Relaxed structures: Fm-3m RbCl(100) on R-3m RbLaSe2(10-14)

2 cells of RbCl(100) on 1 of RbLaSe2(10-14), with [011] along [1-210]; the film is strained by +1.5% and −4.1% in the plane and +0.5% along its normal. The learned potential PET-MAD placed the film on the substrate, for up to three pairs of terminations. DFT then relaxed up to 6 Å on each side of the interface, with the rest of the substrate held and the rest of the film rigid, and the same atoms of each slab alone.

The interface (12 Cl, 6 La, 18 Rb and 12 Se atoms), relaxed in r2SCAN+rVV10:
48
Lattice="4.4428 0 0 0 9.4079 0 0 0 50.4" pbc="T T F"
Se 0 1.649 7.207
Rb 2.224 8.343 7.286
La 2.22 3.541 7.588
Se 4.439 5.635 7.594
Se 2.219 3.689 10.491
Rb 4.442 1.017 10.593
La 4.44 5.773 10.583
Se 2.215 7.802 10.781
Se 0 5.765 13.623
Rb 2.221 3.114 13.817
La 2.221 7.818 13.817
Se 0 0.463 14.012
Se 2.221 7.863 16.848
La 0 0.508 17.043
Rb 0 5.212 17.043
Se 2.221 2.561 17.237
Se 0.006 0.529 20.071
Rb 2.227 7.282 20.223
La 2.228 2.57 20.282
Se 0.007 4.616 20.441
Se 2.233 2.666 23.323
La 0.012 4.763 23.427
Se 2.234 6.718 23.544
Rb 0.013 9.383 23.512
Cl 0.021 4.634 26.501
Rb 2.243 2.274 26.719
Rb 2.244 7.036 26.828
Cl 0.022 9.373 26.84
Cl 2.253 2.326 30.024
Rb 0.032 4.652 29.997
Cl 2.253 6.988 30.074
Rb 0.032 9.368 30.063
Rb 2.261 2.3 33.322
Cl 0.039 4.652 33.322
Rb 2.261 7.004 33.322
Cl 0.039 9.356 33.322
Cl 2.261 2.3 36.614
Rb 0.039 4.652 36.614
Cl 2.261 7.004 36.614
Rb 0.039 9.356 36.614
Rb 2.268 2.308 39.906
Cl 0.044 4.66 39.918
Rb 2.268 7.011 39.906
Cl 0.044 9.364 39.918
Cl 2.256 2.305 43.174
Rb 0.036 4.656 43.173
Cl 2.256 7.01 43.174
Rb 0.036 9.36 43.173

The strained slab of Fm-3m RbCl(100) alone (12 Cl and 12 Rb atoms), relaxed in r2SCAN+rVV10:
24
Lattice="4.4428 0 0 0 9.4079 0 0 0 30.24" pbc="T T F"
Rb 2.27 2.308 6.915
Cl 0.048 4.667 6.915
Rb 2.269 7.016 6.921
Cl 0.047 9.364 6.918
Cl 2.263 2.299 10.172
Rb 0.039 4.65 10.178
Cl 2.26 7 10.177
Rb 0.046 9.348 10.187
Rb 2.268 2.293 13.473
Cl 0.047 4.645 13.473
Rb 2.268 6.997 13.473
Cl 0.047 9.349 13.473
Cl 2.268 2.293 16.765
Rb 0.047 4.645 16.765
Cl 2.268 6.997 16.765
Rb 0.047 9.349 16.765
Rb 2.276 2.3 20.058
Cl 0.051 4.652 20.069
Rb 2.276 7.004 20.058
Cl 0.051 9.357 20.069
Cl 2.264 2.298 23.325
Rb 0.044 4.649 23.324
Cl 2.264 7.002 23.325
Rb 0.044 9.353 23.324
